Relaxed structures from a DFT study of these cases:
- a 2-atom Cu cluster on bare rutile TiO2(110)
- a single Cu adatom on bare rutile TiO2(110)
- a 3-atom Cu cluster on bare rutile TiO2(110)
- a 4-atom Cu cluster on bare rutile TiO2(110)
- a 5-atom Cu cluster on bare rutile TiO2(110)
- a 6-atom Cu cluster on bare rutile TiO2(110)

They can include metastable forms and reference structures, such as a clean host or a free molecule. Learned potentials proposed many of the starting structures, and made any amorphous part.

A slab (Cu2H12O78Ti36), relaxed in r2SCAN+rVV10 with the first 54 atoms held:
128
Lattice="10.9719 0 0 3.3121 10.4601 0 0 0 28.6" pbc="T T F"
H 0.693 0.504 2
H 3.074 2.247 2
H 5.455 3.991 2
H 7.836 5.734 2
H 10.216 7.477 2
H 12.597 9.221 2
H 6.2 1.511 2.433
O 2.484 1.582 2.391
O 4.865 3.325 2.391
H 8.581 3.255 2.433
H 10.962 4.998 2.433
O 7.245 5.068 2.391
H 2.371 6.741 2.433
O 9.626 6.812 2.391
H 4.751 8.485 2.433
O 12.007 8.555 2.391
H 7.132 10.228 2.433
O 3.415 10.298 2.391
O 6.676 0.872 3.001
O 9.057 2.615 3.001
O 11.438 4.358 3.001
O 2.846 6.102 3.001
O 5.227 7.845 3.001
O 7.608 9.588 3.001
Ti 0 0 4.27
Ti 5.486 0 4.27
O 9.032 0.152 4.27
O 4.321 1.591 4.27
Ti 2.381 1.743 4.27
Ti 7.867 1.743 4.27
O 11.413 1.895 4.27
O 6.701 3.335 4.27
Ti 4.761 3.487 4.27
Ti 10.247 3.487 4.27
O 2.821 3.639 4.27
O 9.082 5.078 4.27
Ti 1.656 5.23 4.27
Ti 7.142 5.23 4.27
O 5.202 5.382 4.27
O 11.463 6.822 4.27
Ti 4.037 6.973 4.27
Ti 9.523 6.973 4.27
O 7.583 7.125 4.27
O 2.871 8.565 4.27
Ti 6.417 8.717 4.27
Ti 11.903 8.717 4.27
O 9.964 8.869 4.27
O 5.252 10.308 4.27
O 6.676 0.872 5.538
O 9.057 2.615 5.538
O 11.438 4.358 5.538
O 2.846 6.102 5.538
O 5.227 7.845 5.538
O 7.608 9.588 5.538
O 2.409 1.738 6.299
O 4.781 3.476 6.311
O 7.154 5.213 6.299
O 9.553 6.964 6.293
O 11.928 8.7 6.297
O 3.328 10.441 6.294
Ti 1.225 0.792 7.42
Ti 8.415 6.055 7.419
O 11.022 2.441 7.543
Ti 3.625 2.55 7.469
O 2.43 4.179 7.549
Ti 6.018 4.296 7.47
O 4.815 5.926 7.549
O 7.191 7.67 7.543
Ti 10.804 7.823 7.522
Ti 13.112 9.498 7.523
O 8.64 0.704 7.558
O 4.739 1.028 7.558
O 7.123 2.773 7.558
O 9.505 4.509 7.553
O 11.886 6.246 7.573
O 3.303 7.995 7.573
O 9.566 9.415 7.558
O 5.678 9.741 7.554
Ti 6.716 0.828 7.694
Ti 9.112 2.56 7.66
Ti 11.485 4.317 7.661
Ti 2.892 6.047 7.691
Ti 5.27 7.787 7.659
Ti 7.647 9.534 7.662
O 0.041 0.016 8.804
O 2.404 1.742 8.847
O 7.149 5.217 8.847
O 9.509 6.949 8.804
O 11.921 8.708 8.809
O 4.777 3.48 8.856
O 6.671 0.89 9.536
O 9.071 2.608 9.535
O 11.469 4.322 9.537
O 2.899 6.042 9.54
O 5.263 7.811 9.537
O 7.621 9.581 9.535
Ti 2.4 1.732 10.633
Ti 4.779 3.476 10.648
Ti 7.158 5.218 10.634
Ti 9.533 6.951 10.592
Ti 3.34 10.452 10.593
O 9.122 0.147 10.832
O 11.412 6.797 10.821
O 2.922 8.615 10.821
Ti 11.917 8.708 10.819
O 9.953 8.79 10.832
O 9.051 5.081 10.949
O 5.27 10.347 10.949
O 4.333 1.621 10.999
Ti 7.907 1.752 10.986
O 11.483 1.862 10.962
O 6.681 3.34 10.998
Ti 10.269 3.472 10.993
O 2.879 3.605 11.009
Ti 1.655 5.199 10.987
O 5.229 5.325 11.01
Ti 4.079 6.975 10.985
O 7.605 7.057 10.962
Ti 6.435 8.702 10.993
Ti 8.792 10.434 10.988
O 6.836 0.667 12.119
O 9.082 2.58 12.074
O 11.447 4.371 12.073
O 2.723 6.283 12.12
O 5.224 7.849 12.074
O 7.646 9.562 12.073
Cu 12.614 7.762 12.998
Cu 11.23 9.652 13.001

A slab (Cu2H12O78Ti36), relaxed in r2SCAN+rVV10 with the first 54 atoms held:
128
Lattice="10.9719 0 0 3.3121 10.4601 0 0 0 28.6" pbc="T T F"
H 0.693 0.504 2
H 3.074 2.247 2
H 5.455 3.991 2
H 7.836 5.734 2
H 10.216 7.477 2
H 12.597 9.221 2
H 6.2 1.511 2.433
O 2.484 1.582 2.391
O 4.865 3.325 2.391
H 8.581 3.255 2.433
H 10.962 4.998 2.433
O 7.245 5.068 2.391
H 2.371 6.741 2.433
O 9.626 6.812 2.391
H 4.751 8.485 2.433
O 12.007 8.555 2.391
H 7.132 10.228 2.433
O 3.415 10.298 2.391
O 6.676 0.872 3.001
O 9.057 2.615 3.001
O 11.438 4.358 3.001
O 2.846 6.102 3.001
O 5.227 7.845 3.001
O 7.608 9.588 3.001
Ti 0 0 4.27
Ti 5.486 0 4.27
O 9.032 0.152 4.27
O 4.321 1.591 4.27
Ti 2.381 1.743 4.27
Ti 7.867 1.743 4.27
O 11.413 1.895 4.27
O 6.701 3.335 4.27
Ti 4.761 3.487 4.27
Ti 10.247 3.487 4.27
O 2.821 3.639 4.27
O 9.082 5.078 4.27
Ti 1.656 5.23 4.27
Ti 7.142 5.23 4.27
O 5.202 5.382 4.27
O 11.463 6.822 4.27
Ti 4.037 6.973 4.27
Ti 9.523 6.973 4.27
O 7.583 7.125 4.27
O 2.871 8.565 4.27
Ti 6.417 8.717 4.27
Ti 11.903 8.717 4.27
O 9.964 8.869 4.27
O 5.252 10.308 4.27
O 6.676 0.872 5.538
O 9.057 2.615 5.538
O 11.438 4.358 5.538
O 2.846 6.102 5.538
O 5.227 7.845 5.538
O 7.608 9.588 5.538
O 2.409 1.736 6.294
O 4.784 3.473 6.298
O 7.156 5.212 6.295
O 9.551 6.968 6.3
O 11.923 8.706 6.313
O 3.324 10.443 6.3
Ti 1.251 0.856 7.422
Ti 8.346 6.051 7.423
O 8.645 0.695 7.548
O 11.02 2.441 7.544
Ti 3.647 2.611 7.523
Ti 5.949 4.297 7.523
O 7.191 7.672 7.545
Ti 10.746 7.807 7.472
O 9.572 9.409 7.548
Ti 13.136 9.557 7.472
O 4.744 1.019 7.572
O 7.13 2.766 7.573
O 2.424 4.188 7.56
O 9.505 4.513 7.555
O 4.809 5.934 7.56
O 11.88 6.259 7.557
O 3.292 8.005 7.557
O 5.674 9.742 7.554
Ti 6.71 0.836 7.687
Ti 9.084 2.586 7.663
Ti 11.466 4.327 7.663
Ti 2.872 6.078 7.687
Ti 5.258 7.817 7.663
Ti 7.637 9.561 7.663
O 2.367 1.718 8.805
O 4.777 3.48 8.812
O 7.183 5.246 8.806
O 9.546 6.973 8.849
O 3.318 10.447 8.849
O 11.918 8.71 8.858
O 6.726 0.814 9.541
O 9.088 2.583 9.536
O 11.448 4.357 9.536
O 2.836 6.126 9.539
O 5.235 7.842 9.535
O 7.64 9.557 9.536
Ti 2.39 1.727 10.595
Ti 7.166 5.225 10.595
Ti 9.539 6.962 10.637
Ti 3.33 10.45 10.637
Ti 11.92 8.706 10.652
O 4.266 1.568 10.822
O 6.752 3.388 10.822
Ti 4.779 3.474 10.822
O 2.808 3.561 10.829
O 5.293 5.38 10.829
O 9.057 0.097 11.012
Ti 7.909 1.743 10.982
O 11.432 1.829 10.961
Ti 10.265 3.475 11.001
O 9.1 5.12 10.953
Ti 1.65 5.207 10.982
O 11.474 6.853 11.005
Ti 4.073 6.982 10.982
O 7.652 7.096 10.961
O 2.85 8.572 11.005
Ti 6.435 8.705 11.001
O 10.021 8.837 11.012
O 5.218 10.312 10.953
Ti 8.798 10.428 10.982
O 6.55 1.057 12.119
O 9.052 2.621 12.075
O 11.476 4.332 12.074
O 3.007 5.894 12.119
O 5.253 7.809 12.074
O 7.615 9.603 12.075
Cu 5.472 2.53 12.988
Cu 4.088 4.42 12.989

A slab (Cu2H12O78Ti36, net moment 0.1 μB), relaxed in r2SCAN+rVV10 with the first 54 atoms held:
128
Lattice="10.9719 0 0 3.3121 10.4601 0 0 0 28.6" pbc="T T F"
H 0.693 0.504 2
H 3.074 2.247 2
H 5.455 3.991 2
H 7.836 5.734 2
H 10.216 7.477 2
H 12.597 9.221 2
H 6.2 1.511 2.433
O 2.484 1.582 2.391
O 4.865 3.325 2.391
H 8.581 3.255 2.433
H 10.962 4.998 2.433
O 7.245 5.068 2.391
H 2.371 6.741 2.433
O 9.626 6.812 2.391
H 4.751 8.485 2.433
O 12.007 8.555 2.391
H 7.132 10.228 2.433
O 3.415 10.298 2.391
O 6.676 0.872 3.001
O 9.057 2.615 3.001
O 11.438 4.358 3.001
O 2.846 6.102 3.001
O 5.227 7.845 3.001
O 7.608 9.588 3.001
Ti 0 0 4.27
Ti 5.486 0 4.27
O 9.032 0.152 4.27
O 4.321 1.591 4.27
Ti 2.381 1.743 4.27
Ti 7.867 1.743 4.27
O 11.413 1.895 4.27
O 6.701 3.335 4.27
Ti 4.761 3.487 4.27
Ti 10.247 3.487 4.27
O 2.821 3.639 4.27
O 9.082 5.078 4.27
Ti 1.656 5.23 4.27
Ti 7.142 5.23 4.27
O 5.202 5.382 4.27
O 11.463 6.822 4.27
Ti 4.037 6.973 4.27
Ti 9.523 6.973 4.27
O 7.583 7.125 4.27
O 2.871 8.565 4.27
Ti 6.417 8.717 4.27
Ti 11.903 8.717 4.27
O 9.964 8.869 4.27
O 5.252 10.308 4.27
O 6.676 0.872 5.538
O 9.057 2.615 5.538
O 11.438 4.358 5.538
O 2.846 6.102 5.538
O 5.227 7.845 5.538
O 7.608 9.588 5.538
O 2.399 1.733 6.308
O 4.781 3.474 6.307
O 7.163 5.219 6.307
O 9.542 6.963 6.308
O 11.92 8.708 6.307
O 3.33 10.453 6.307
Ti 1.204 0.87 7.469
Ti 3.592 2.602 7.469
O 2.433 4.182 7.55
Ti 5.97 4.35 7.468
O 4.813 5.924 7.544
Ti 8.355 6.089 7.469
O 7.192 7.667 7.55
Ti 10.726 7.843 7.469
Ti 13.11 9.583 7.468
O 8.643 0.695 7.557
O 4.735 1.032 7.57
O 11.025 2.439 7.559
O 7.118 2.777 7.569
O 9.5 4.522 7.571
Ti 2.856 6.09 7.64
O 11.88 6.265 7.562
Ti 5.245 7.84 7.64
O 3.287 8.008 7.556
O 9.572 9.41 7.559
O 5.667 9.749 7.561
Ti 6.69 0.863 7.688
Ti 9.07 2.606 7.688
Ti 11.454 4.351 7.696
Ti 7.619 9.577 7.696
O 4.775 3.481 8.849
O 7.156 5.225 8.849
O 11.916 8.713 8.849
O 3.325 10.456 8.849
O 2.394 1.739 8.852
O 9.536 6.969 8.852
O 6.691 0.858 9.537
O 9.076 2.604 9.537
O 11.465 4.353 9.543
O 2.859 6.085 9.516
O 5.249 7.835 9.516
O 7.614 9.568 9.543
Ti 2.396 1.735 10.645
Ti 4.779 3.472 10.641
Ti 7.162 5.218 10.641
Ti 9.539 6.965 10.645
Ti 11.916 8.71 10.642
Ti 3.327 10.455 10.642
Ti 4.055 6.961 10.859
O 2.862 8.59 10.943
O 9.08 0.099 10.979
O 4.306 1.619 10.962
Ti 7.884 1.734 11.02
O 11.46 1.848 10.969
O 6.686 3.367 10.973
Ti 10.265 3.477 11.021
O 2.872 3.592 10.975
O 9.072 5.109 10.962
Ti 1.674 5.222 11.027
O 5.245 5.336 10.951
O 11.453 6.855 10.968
O 7.624 7.072 10.975
Ti 6.432 8.706 11.027
O 10.007 8.818 10.969
O 5.235 10.336 10.968
Ti 8.815 10.45 11.02
O 6.69 0.862 12.081
O 9.074 2.608 12.081
O 11.46 4.355 12.086
O 2.886 6.113 12.097
O 5.216 7.819 12.098
O 7.616 9.575 12.085
Cu 4.03 6.997 13.455
Cu 3.978 7.053 15.658

A slab (Cu2H12O78Ti36), relaxed in PBEsol with the first 54 atoms held:
128
Lattice="10.9719 0 0 3.3121 10.4601 0 0 0 28.6" pbc="T T F"
H 0.693 0.504 2
H 3.074 2.247 2
H 5.455 3.991 2
H 7.836 5.734 2
H 10.216 7.477 2
H 12.597 9.221 2
H 6.2 1.511 2.433
O 2.484 1.582 2.391
O 4.865 3.325 2.391
H 8.581 3.255 2.433
H 10.962 4.998 2.433
O 7.245 5.068 2.391
H 2.371 6.741 2.433
O 9.626 6.812 2.391
H 4.751 8.485 2.433
O 12.007 8.555 2.391
H 7.132 10.228 2.433
O 3.415 10.298 2.391
O 6.676 0.872 3.001
O 9.057 2.615 3.001
O 11.438 4.358 3.001
O 2.846 6.102 3.001
O 5.227 7.845 3.001
O 7.608 9.588 3.001
Ti 0 0 4.27
Ti 5.486 0 4.27
O 9.032 0.152 4.27
O 4.321 1.591 4.27
Ti 2.381 1.743 4.27
Ti 7.867 1.743 4.27
O 11.413 1.895 4.27
O 6.701 3.335 4.27
Ti 4.761 3.487 4.27
Ti 10.247 3.487 4.27
O 2.821 3.639 4.27
O 9.082 5.078 4.27
Ti 1.656 5.23 4.27
Ti 7.142 5.23 4.27
O 5.202 5.382 4.27
O 11.463 6.822 4.27
Ti 4.037 6.973 4.27
Ti 9.523 6.973 4.27
O 7.583 7.125 4.27
O 2.871 8.565 4.27
Ti 6.417 8.717 4.27
Ti 11.903 8.717 4.27
O 9.964 8.869 4.27
O 5.252 10.308 4.27
O 6.676 0.872 5.538
O 9.057 2.615 5.538
O 11.438 4.358 5.538
O 2.846 6.102 5.538
O 5.227 7.845 5.538
O 7.608 9.588 5.538
O 2.413 1.734 6.297
O 4.788 3.47 6.3
O 7.158 5.209 6.298
O 9.554 6.967 6.304
O 11.925 8.704 6.317
O 3.325 10.441 6.304
Ti 1.268 0.835 7.423
Ti 8.364 6.03 7.424
O 8.646 0.696 7.548
O 11.021 2.44 7.545
Ti 3.663 2.59 7.522
Ti 5.968 4.277 7.522
O 7.193 7.672 7.545
Ti 10.764 7.787 7.475
O 9.573 9.409 7.548
Ti 13.153 9.537 7.475
O 4.747 1.017 7.577
O 7.132 2.763 7.577
O 2.426 4.187 7.56
O 9.509 4.51 7.557
O 4.81 5.934 7.56
O 11.883 6.256 7.559
O 3.295 8.001 7.559
O 5.676 9.739 7.557
Ti 6.724 0.819 7.691
Ti 9.096 2.569 7.665
Ti 11.48 4.31 7.665
Ti 2.885 6.062 7.691
Ti 5.272 7.8 7.665
Ti 7.651 9.545 7.665
O 2.366 1.719 8.806
O 4.779 3.479 8.814
O 7.184 5.247 8.806
O 9.548 6.973 8.851
O 11.919 8.71 8.862
O 3.319 10.446 8.851
O 6.734 0.805 9.543
O 9.091 2.576 9.537
O 11.457 4.35 9.537
O 2.84 6.121 9.541
O 5.24 7.832 9.537
O 7.646 9.553 9.537
Ti 2.393 1.724 10.595
Ti 7.17 5.223 10.596
Ti 9.542 6.959 10.639
Ti 3.334 10.447 10.639
Ti 11.924 8.704 10.655
O 4.268 1.564 10.822
O 6.757 3.386 10.821
Ti 4.783 3.471 10.807
O 2.812 3.555 10.836
O 5.298 5.376 10.836
O 9.061 0.092 11.023
Ti 7.915 1.739 10.984
O 11.435 1.823 10.969
Ti 10.27 3.473 10.997
O 9.105 5.118 10.956
Ti 1.653 5.207 10.984
O 11.479 6.85 11.012
Ti 4.077 6.981 10.984
O 7.659 7.093 10.969
O 2.853 8.568 11.012
Ti 6.44 8.703 10.997
O 10.025 8.833 11.023
O 5.221 10.308 10.956
Ti 8.803 10.424 10.985
O 6.547 1.063 12.118
O 9.057 2.62 12.072
O 11.477 4.329 12.072
O 3.016 5.885 12.119
O 5.257 7.809 12.072
O 7.617 9.6 12.072
Cu 5.475 2.529 12.971
Cu 4.093 4.416 12.97

A slab (Cu2H12O78Ti36), relaxed in rev-vdW-DF2 with the first 54 atoms held:
128
Lattice="10.9719 0 0 3.3121 10.4601 0 0 0 28.6" pbc="T T F"
H 0.693 0.504 2
H 3.074 2.247 2
H 5.455 3.991 2
H 7.836 5.734 2
H 10.216 7.477 2
H 12.597 9.221 2
H 6.2 1.511 2.433
O 2.484 1.582 2.391
O 4.865 3.325 2.391
H 8.581 3.255 2.433
H 10.962 4.998 2.433
O 7.245 5.068 2.391
H 2.371 6.741 2.433
O 9.626 6.812 2.391
H 4.751 8.485 2.433
O 12.007 8.555 2.391
H 7.132 10.228 2.433
O 3.415 10.298 2.391
O 6.676 0.872 3.001
O 9.057 2.615 3.001
O 11.438 4.358 3.001
O 2.846 6.102 3.001
O 5.227 7.845 3.001
O 7.608 9.588 3.001
Ti 0 0 4.27
Ti 5.486 0 4.27
O 9.032 0.152 4.27
O 4.321 1.591 4.27
Ti 2.381 1.743 4.27
Ti 7.867 1.743 4.27
O 11.413 1.895 4.27
O 6.701 3.335 4.27
Ti 4.761 3.487 4.27
Ti 10.247 3.487 4.27
O 2.821 3.639 4.27
O 9.082 5.078 4.27
Ti 1.656 5.23 4.27
Ti 7.142 5.23 4.27
O 5.202 5.382 4.27
O 11.463 6.822 4.27
Ti 4.037 6.973 4.27
Ti 9.523 6.973 4.27
O 7.583 7.125 4.27
O 2.871 8.565 4.27
Ti 6.417 8.717 4.27
Ti 11.903 8.717 4.27
O 9.964 8.869 4.27
O 5.252 10.308 4.27
O 6.676 0.872 5.538
O 9.057 2.615 5.538
O 11.438 4.358 5.538
O 2.846 6.102 5.538
O 5.227 7.845 5.538
O 7.608 9.588 5.538
O 2.411 1.739 6.312
O 4.782 3.476 6.318
O 7.154 5.212 6.313
O 9.552 6.968 6.318
O 11.923 8.706 6.331
O 3.324 10.443 6.318
Ti 1.238 0.878 7.442
Ti 8.331 6.071 7.443
Ti 3.635 2.632 7.55
Ti 5.934 4.317 7.549
Ti 10.732 7.828 7.496
Ti 13.123 9.579 7.496
O 8.645 0.696 7.571
O 4.743 1.02 7.599
O 11.021 2.441 7.569
O 7.13 2.767 7.599
O 2.424 4.188 7.585
O 9.505 4.513 7.582
O 4.81 5.935 7.585
O 11.88 6.259 7.584
O 7.191 7.672 7.569
O 3.292 8.005 7.584
O 9.573 9.41 7.571
O 5.674 9.743 7.582
Ti 6.699 0.852 7.722
Ti 9.074 2.602 7.698
Ti 11.456 4.343 7.698
Ti 2.86 6.094 7.722
Ti 5.247 7.832 7.698
Ti 7.625 9.576 7.698
O 2.367 1.718 8.844
O 7.184 5.246 8.844
O 4.777 3.481 8.857
O 9.546 6.974 8.888
O 11.918 8.711 8.898
O 3.318 10.448 8.888
O 6.725 0.816 9.581
O 9.086 2.584 9.579
O 11.447 4.359 9.579
O 2.835 6.128 9.581
O 5.234 7.844 9.579
O 7.639 9.559 9.579
Ti 2.391 1.727 10.639
Ti 7.167 5.224 10.64
Ti 9.539 6.962 10.682
Ti 11.921 8.706 10.698
Ti 3.331 10.45 10.682
O 4.271 1.57 10.878
O 6.749 3.385 10.879
Ti 4.78 3.474 10.872
O 2.811 3.565 10.886
O 5.288 5.379 10.886
Ti 7.911 1.739 11.04
O 11.432 1.832 11.017
O 9.1 5.118 11.009
Ti 1.649 5.212 11.04
Ti 4.071 6.984 11.04
O 7.65 7.097 11.017
O 5.221 10.312 11.008
Ti 8.802 10.426 11.04
O 9.057 0.098 11.07
Ti 10.266 3.475 11.059
O 11.474 6.852 11.063
O 2.851 8.572 11.063
Ti 6.436 8.706 11.059
O 10.02 8.838 11.07
O 9.052 2.622 12.143
O 11.476 4.332 12.143
O 5.254 7.809 12.143
O 7.615 9.604 12.143
O 6.554 1.051 12.184
O 3.003 5.9 12.185
Cu 5.473 2.526 13.099
Cu 4.086 4.42 13.101

A slab (Cu2H12O78Ti36, net moment 0.3 μB), relaxed in PBEsol with the first 54 atoms held:
128
Lattice="10.9719 0 0 3.3121 10.4601 0 0 0 28.6" pbc="T T F"
H 0.693 0.504 2
H 3.074 2.247 2
H 5.455 3.991 2
H 7.836 5.734 2
H 10.216 7.477 2
H 12.597 9.221 2
H 6.2 1.511 2.433
O 2.484 1.582 2.391
O 4.865 3.325 2.391
H 8.581 3.255 2.433
H 10.962 4.998 2.433
O 7.245 5.068 2.391
H 2.371 6.741 2.433
O 9.626 6.812 2.391
H 4.751 8.485 2.433
O 12.007 8.555 2.391
H 7.132 10.228 2.433
O 3.415 10.298 2.391
O 6.676 0.872 3.001
O 9.057 2.615 3.001
O 11.438 4.358 3.001
O 2.846 6.102 3.001
O 5.227 7.845 3.001
O 7.608 9.588 3.001
Ti 0 0 4.27
Ti 5.486 0 4.27
O 9.032 0.152 4.27
O 4.321 1.591 4.27
Ti 2.381 1.743 4.27
Ti 7.867 1.743 4.27
O 11.413 1.895 4.27
O 6.701 3.335 4.27
Ti 4.761 3.487 4.27
Ti 10.247 3.487 4.27
O 2.821 3.639 4.27
O 9.082 5.078 4.27
Ti 1.656 5.23 4.27
Ti 7.142 5.23 4.27
O 5.202 5.382 4.27
O 11.463 6.822 4.27
Ti 4.037 6.973 4.27
Ti 9.523 6.973 4.27
O 7.583 7.125 4.27
O 2.871 8.565 4.27
Ti 6.417 8.717 4.27
Ti 11.903 8.717 4.27
O 9.964 8.869 4.27
O 5.252 10.308 4.27
O 6.676 0.872 5.538
O 9.057 2.615 5.538
O 11.438 4.358 5.538
O 2.846 6.102 5.538
O 5.227 7.845 5.538
O 7.608 9.588 5.538
O 2.402 1.732 6.313
O 4.782 3.474 6.312
O 7.164 5.218 6.312
O 9.544 6.962 6.313
O 11.923 8.706 6.312
O 3.333 10.45 6.312
Ti 1.221 0.849 7.471
Ti 3.611 2.58 7.472
Ti 5.988 4.327 7.47
O 4.814 5.923 7.548
Ti 8.372 6.067 7.472
Ti 10.744 7.822 7.472
Ti 13.128 9.56 7.471
O 8.645 0.693 7.557
O 4.739 1.03 7.569
O 11.027 2.437 7.56
O 7.121 2.773 7.567
O 2.435 4.182 7.553
O 9.503 4.518 7.569
Ti 2.87 6.072 7.647
O 11.884 6.261 7.564
O 7.193 7.666 7.552
Ti 5.259 7.822 7.648
O 3.291 8.004 7.559
O 9.575 9.408 7.559
O 5.67 9.746 7.563
Ti 6.705 0.845 7.689
Ti 9.084 2.587 7.689
Ti 11.467 4.335 7.697
Ti 7.632 9.561 7.696
O 2.396 1.738 8.853
O 4.777 3.481 8.851
O 7.157 5.223 8.851
O 9.537 6.967 8.853
O 11.919 8.711 8.852
O 3.327 10.454 8.852
O 6.695 0.855 9.535
O 9.077 2.599 9.536
O 11.465 4.347 9.541
O 2.863 6.082 9.524
O 5.252 7.832 9.522
O 7.62 9.567 9.54
Ti 2.397 1.734 10.646
Ti 4.78 3.471 10.644
Ti 7.164 5.218 10.644
Ti 9.54 6.964 10.646
Ti 11.918 8.708 10.644
Ti 3.329 10.453 10.644
Ti 4.057 6.96 10.876
O 9.083 0.096 10.986
O 4.308 1.619 10.969
Ti 7.886 1.733 11.016
O 11.462 1.844 10.976
O 6.688 3.367 10.979
Ti 10.268 3.477 11.018
O 2.874 3.588 10.98
O 9.072 5.108 10.97
Ti 1.678 5.223 11.024
O 5.247 5.335 10.966
O 11.453 6.854 10.974
O 7.628 7.069 10.981
O 2.864 8.588 10.957
Ti 6.433 8.705 11.022
O 10.01 8.816 10.976
O 5.237 10.336 10.973
Ti 8.816 10.449 11.018
O 6.692 0.861 12.077
O 9.075 2.606 12.077
O 11.459 4.352 12.081
O 2.873 6.102 12.111
O 5.232 7.83 12.109
O 7.621 9.575 12.08
Cu 4.041 6.992 13.399
Cu 4.029 7.048 15.634

A slab (Cu2H12O78Ti36, net moment 0.3 μB), relaxed in rev-vdW-DF2 with the first 54 atoms held:
128
Lattice="10.9719 0 0 3.3121 10.4601 0 0 0 28.6" pbc="T T F"
H 0.693 0.504 2
H 3.074 2.247 2
H 5.455 3.991 2
H 7.836 5.734 2
H 10.216 7.477 2
H 12.597 9.221 2
H 6.2 1.511 2.433
O 2.484 1.582 2.391
O 4.865 3.325 2.391
H 8.581 3.255 2.433
H 10.962 4.998 2.433
O 7.245 5.068 2.391
H 2.371 6.741 2.433
O 9.626 6.812 2.391
H 4.751 8.485 2.433
O 12.007 8.555 2.391
H 7.132 10.228 2.433
O 3.415 10.298 2.391
O 6.676 0.872 3.001
O 9.057 2.615 3.001
O 11.438 4.358 3.001
O 2.846 6.102 3.001
O 5.227 7.845 3.001
O 7.608 9.588 3.001
Ti 0 0 4.27
Ti 5.486 0 4.27
O 9.032 0.152 4.27
O 4.321 1.591 4.27
Ti 2.381 1.743 4.27
Ti 7.867 1.743 4.27
O 11.413 1.895 4.27
O 6.701 3.335 4.27
Ti 4.761 3.487 4.27
Ti 10.247 3.487 4.27
O 2.821 3.639 4.27
O 9.082 5.078 4.27
Ti 1.656 5.23 4.27
Ti 7.142 5.23 4.27
O 5.202 5.382 4.27
O 11.463 6.822 4.27
Ti 4.037 6.973 4.27
Ti 9.523 6.973 4.27
O 7.583 7.125 4.27
O 2.871 8.565 4.27
Ti 6.417 8.717 4.27
Ti 11.903 8.717 4.27
O 9.964 8.869 4.27
O 5.252 10.308 4.27
O 6.676 0.872 5.538
O 9.057 2.615 5.538
O 11.438 4.358 5.538
O 2.846 6.102 5.538
O 5.227 7.845 5.538
O 7.608 9.588 5.538
O 2.401 1.732 6.325
O 4.782 3.473 6.324
O 7.165 5.217 6.324
O 9.543 6.962 6.325
O 11.922 8.706 6.324
O 3.332 10.451 6.324
Ti 1.208 0.867 7.492
Ti 3.596 2.599 7.492
Ti 5.975 4.345 7.491
Ti 8.358 6.086 7.492
Ti 10.73 7.84 7.492
Ti 13.113 9.581 7.491
O 8.644 0.693 7.582
O 4.737 1.031 7.597
O 11.026 2.437 7.585
O 7.119 2.775 7.595
O 2.435 4.181 7.576
O 9.501 4.52 7.597
O 4.814 5.923 7.569
O 11.882 6.263 7.589
O 7.193 7.665 7.576
O 3.289 8.005 7.582
O 9.574 9.408 7.584
O 5.669 9.747 7.589
Ti 6.693 0.86 7.729
Ti 9.074 2.603 7.729
Ti 11.457 4.349 7.735
Ti 2.86 6.088 7.678
Ti 5.247 7.836 7.678
Ti 7.621 9.574 7.735
O 2.395 1.738 8.889
O 4.776 3.482 8.886
O 7.156 5.224 8.886
O 9.537 6.968 8.889
O 11.918 8.711 8.886
O 3.326 10.454 8.886
O 6.694 0.857 9.583
O 9.076 2.601 9.583
O 11.464 4.349 9.588
O 2.863 6.085 9.564
O 5.249 7.832 9.564
O 7.619 9.568 9.587
Ti 2.397 1.734 10.689
Ti 4.78 3.471 10.686
Ti 7.164 5.217 10.685
Ti 9.539 6.964 10.689
Ti 11.918 8.708 10.685
Ti 3.329 10.453 10.685
Ti 4.056 6.96 10.931
O 9.08 0.099 11.036
O 4.309 1.616 11.018
O 11.459 1.847 11.026
O 6.689 3.364 11.028
O 2.872 3.591 11.031
O 9.074 5.105 11.018
O 5.245 5.336 11.014
O 11.455 6.852 11.023
O 7.625 7.072 11.031
O 2.865 8.587 11.005
O 10.007 8.819 11.026
O 5.237 10.333 11.023
Ti 7.885 1.732 11.081
Ti 10.268 3.477 11.084
Ti 1.678 5.223 11.085
Ti 6.43 8.703 11.085
Ti 8.813 10.447 11.084
O 6.691 0.86 12.154
O 9.075 2.606 12.154
O 11.461 4.353 12.158
O 2.877 6.104 12.174
O 5.227 7.825 12.174
O 7.617 9.573 12.158
Cu 4.039 6.986 13.528
Cu 4.01 7.033 15.784
